Crystal record: Zn7Al3 (C2/m)

Zn7Al3 was built from Pd7Al3 (C2/m; itself a constructed crystal) by replacing Pd by Zn.

Method
We optimised the atoms and lattice with plane-wave r2SCAN in our DFT code, keeping the symmetry. For comparison we relaxed it with the hybrid HSE06 (our DFT code), PBEsol (our DFT code) and the machine-learned potential PET-OMat-S.

Computing times, on virtual CPUs of a shared AMD EPYC server
Method | k-points | One run
r2SCAN (our DFT code) | 8×8×6 | 85 s on 1 CPU
r2SCAN (VASP) | 8×8×6 | not given
PBEsol (our DFT code) | 8×8×6 | 51 s on 1 CPU
r2SCAN+SOC (our DFT code) | 8×8×6 | 90 s on 2 CPUs
HSE06 (our DFT code) | 8×8×6 | 46 s on 8 CPUs
PET-OMat-S | n/a | under 1 s on 1 CPU
One run is the wall time to compute the 10-atom cell from scratch, at fixed geometry with those k-points, plus any analysis of its bands, orbitals and charges, which differs between methods.

HSE06 tends to make a metal's bands too wide and its moments too large, so a GGA is often nearer to measurement. The density of states is a broadened average over interpolated bands, and can be 20% or more from the value at the Fermi level itself.

Properties
Method | Formation energy (eV/atom) | Volume per atom (Å³) | Density of states at E_F (states/eV per atom) | Highest phonon at Γ (cm⁻¹)
r2SCAN | 0.041 | 14.96 | 0.28 | n/a
HSE06 | 0.039 | 15.71 | 0.27 | n/a
PBEsol | 0.025 | 14.87 | 0.30 | 273
PET-OMat-S | 0.024 | 15.61 | n/a | 259

It has no band gap in r2SCAN. It has none in HSE06 either.

Stability
At 0 K, PBEsol finds no imaginary vibration at the zone centre, though PET-OMat-S finds almost no stiffness against one strain. In r2SCAN it is unstable against its elements.

Structure
{"space_group": "C2/m (No. 12)", "abc_angstrom": [14.368, 3.892, 5.453], "angles": [90, 101.08, 90], "sites": [["Al", "2c", 0, 0, 0.5], ["Al", "4i", 0.1982, 0, 0.1014], ["Zn", "2a", 0, 0, 0], ["Zn", "4i", 0.2, 0, 0.6004], ["Zn", "4i", 0.4002, 0, 0.1994], ["Zn", "4i", 0.6, 0, 0.3017]]}